Relaxed crystal structures

Ba3ZnSb2O9 (P63/mmc), relaxed in r2SCANh:
{"group": "P6_3/mmc", "cell": {"a": 5.852, "c": 14.448}, "sites": [["Ba", "2b", 0, 0, 0.25], ["Ba", "4f", "1/3", "2/3", 0.0881], ["Zn", "2a", 0, 0, 0], ["Sb", "4f", "1/3", "2/3", 0.6517], ["O", "6h", 0.5191, 0.0382, 0.25], ["O", "12k", 0.1697, 0.3394, 0.5843]]}

Ba3HgTa2O9 (P-3m1), relaxed in r2SCANh:
{"group": "P-3m1", "cell": {"a": 5.9, "c": 7.347}, "sites": [["Ba", "1a", 0, 0, 0], ["Ba", "2d", "1/3", "2/3", 0.6636], ["Hg", "1b", 0, 0, 0.5], ["Ta", "2d", "1/3", "2/3", 0.1645], ["O", "3e", 0.5, 0, 0], ["O", "6i", 0.1779, 0.8221, 0.3081]]}

Ba3HgTa2O9 (P-3c1), relaxed in r2SCANh:
{"group": "P-3c1", "cell": {"a": 5.905, "c": 14.644}, "sites": [["Ba", "2a", 0, 0, 0.25], ["Ba", "4d", "1/3", "2/3", 0.0815], ["Hg", "2b", 0, 0, 0], ["Ta", "4d", "1/3", "2/3", 0.8323], ["O", "6f", 0.4776, 0, 0.25], ["O", "12g", 0.2131, 0.8554, 0.9043]]}

Ba3Hf2SnO9 (P-3m1), relaxed in r2SCANh:
{"group": "P-3m1", "cell": {"a": 5.872, "c": 7.19}, "sites": [["Ba", "1a", 0, 0, 0], ["Ba", "2d", "1/3", "2/3", 0.6655], ["Sn", "1b", 0, 0, 0.5], ["Hf", "2d", "1/3", "2/3", 0.1679], ["O", "3e", 0.5, 0, 0], ["O", "6i", 0.1659, 0.8341, 0.3343]]}

Ba3PbHf2O9 (P-3m1), relaxed in r2SCANh:
{"group": "P-3m1", "cell": {"a": 5.939, "c": 7.277}, "sites": [["Ba", "1a", 0, 0, 0], ["Ba", "2d", "1/3", "2/3", 0.6644], ["Pb", "1b", 0, 0, 0.5], ["Hf", "2d", "1/3", "2/3", 0.1625], ["O", "3e", 0.5, 0, 0], ["O", "6i", 0.1698, 0.8302, 0.3287]]}

Ba3PbHf2O9 (P-3c1), no spin, relaxed in r2SCANh:
{"group": "P-3c1", "cell": {"a": 5.938, "c": 14.547}, "sites": [["Ba", "2a", 0, 0, 0.25], ["Ba", "4d", "1/3", "2/3", 0.0822], ["Pb", "2b", 0, 0, 0], ["Hf", "4d", "1/3", "2/3", 0.8312], ["O", "6f", 0.4876, 0, 0.25], ["O", "12g", 0.1851, 0.8454, 0.9143]]}

Ba3Lu2WO9 (P-3m1), relaxed in r2SCANh:
{"group": "P-3m1", "cell": {"a": 5.957, "c": 7.288}, "sites": [["Ba", "1a", 0, 0, 0], ["Ba", "2d", "1/3", "2/3", 0.683], ["W", "1b", 0, 0, 0.5], ["Lu", "2d", "1/3", "2/3", 0.1678], ["O", "3e", 0.5, 0, 0], ["O", "6i", 0.153, 0.847, 0.3494]]}

Ba3Hf2GeO9 (P-3m1), relaxed in r2SCANh:
{"group": "P-3m1", "cell": {"a": 5.754, "c": 7.053}, "sites": [["Ba", "1a", 0, 0, 0], ["Ba", "2d", "1/3", "2/3", 0.6651], ["Ge", "1b", 0, 0, 0.5], ["Hf", "2d", "1/3", "2/3", 0.1757], ["O", "3e", 0.5, 0, 0], ["O", "6i", 0.159, 0.841, 0.3427]]}

Ba3YbTa2O9 (P-3m1), no spin, relaxed in r2SCANh:
{"group": "P-3m1", "cell": {"a": 5.904, "c": 7.29}, "sites": [["Ba", "1a", 0, 0, 0], ["Ba", "2d", "1/3", "2/3", 0.6681], ["Yb", "1b", 0, 0, 0.5], ["Ta", "2d", "1/3", "2/3", 0.1671], ["O", "3e", 0.5, 0, 0], ["O", "6i", 0.1773, 0.8227, 0.3132]]}

Ba3Hf2GeO9 (P63/mmc), relaxed in r2SCANh:
{"group": "P6_3/mmc", "cell": {"a": 5.813, "c": 28.473}, "sites": [["Ba", "2a", 0, 0, 0], ["Ba", "4f", "1/3", "2/3", 0.0845], ["Ba", "4f", "1/3", "2/3", 0.6771], ["Ba", "2b", 0, 0, 0.25], ["Hf", "4f", "1/3", "2/3", 0.543], ["Hf", "4e", 0, 0, 0.1271], ["Ge", "4f", "1/3", "2/3", 0.2043], ["O", "6g", 0.5, 0, 0], ["O", "12k", 0.8349, 0.6698, 0.085], ["O", "12k", 0.1743, 0.3486, 0.1689], ["O", "6h", 0.4772, 0.9544, 0.25]]}

Ba3Hf2GeO9 (R-3m), relaxed in r2SCANh:
{"group": "R-3m", "cell": {"a": 5.832, "c": 64.328}, "sites": [["Ba", "6c", 0, 0, 0.682], ["Ba", "6c", 0, 0, 0.384], ["Ba", "6c", 0, 0, 0.0919], ["Ba", "6c", 0, 0, 0.7957], ["Ba", "3b", 0, 0, 0.5], ["Ge", "3a", 0, 0, 0], ["Ge", "6c", 0, 0, 0.0396], ["Hf", "6c", 0, 0, 0.7393], ["Hf", "6c", 0, 0, 0.4432], ["Hf", "6c", 0, 0, 0.1478], ["O", "18h", 0.1443, 0.8557, 0.0188], ["O", "18h", 0.841, 0.159, 0.0544], ["O", "18h", 0.5018, 0.4982, 0.0914], ["O", "18h", 0.167, 0.833, 0.1289], ["O", "9d", 0.5, 0, 0.5]]}

Ba3ZnTa2O9 (P63/mmc), relaxed in r2SCANh:
{"group": "P6_3/mmc", "cell": {"a": 5.871, "c": 14.339}, "sites": [["Ba", "2b", 0, 0, 0.25], ["Ba", "4f", "1/3", "2/3", 0.0975], ["Zn", "2a", 0, 0, 0], ["Ta", "4f", "1/3", "2/3", 0.6487], ["O", "6h", 0.5178, 0.0356, 0.25], ["O", "12k", 0.1703, 0.3406, 0.5845]]}

Ba3ZnTa2O9 (Immm), relaxed in r2SCANh:
{"group": "Immm", "cell": {"a": 5.79, "b": 17.418, "c": 8.146}, "sites": [["Ba", "4j", 0.5, 0, 0.2609], ["Ba", "8l", 0, 0.17, 0.2552], ["Zn", "4g", 0, 0.3365, 0], ["Ta", "2a", 0, 0, 0], ["Ta", "2c", 0.5, 0.5, 0], ["Ta", "4h", 0, 0.3308, 0.5], ["O", "4i", 0, 0, 0.2466], ["O", "8l", 0, 0.338, 0.2603], ["O", "8n", 0.2444, 0.0798, 0], ["O", "8n", 0.2579, 0.2438, 0], ["O", "8n", 0.2623, 0.4202, 0]]}
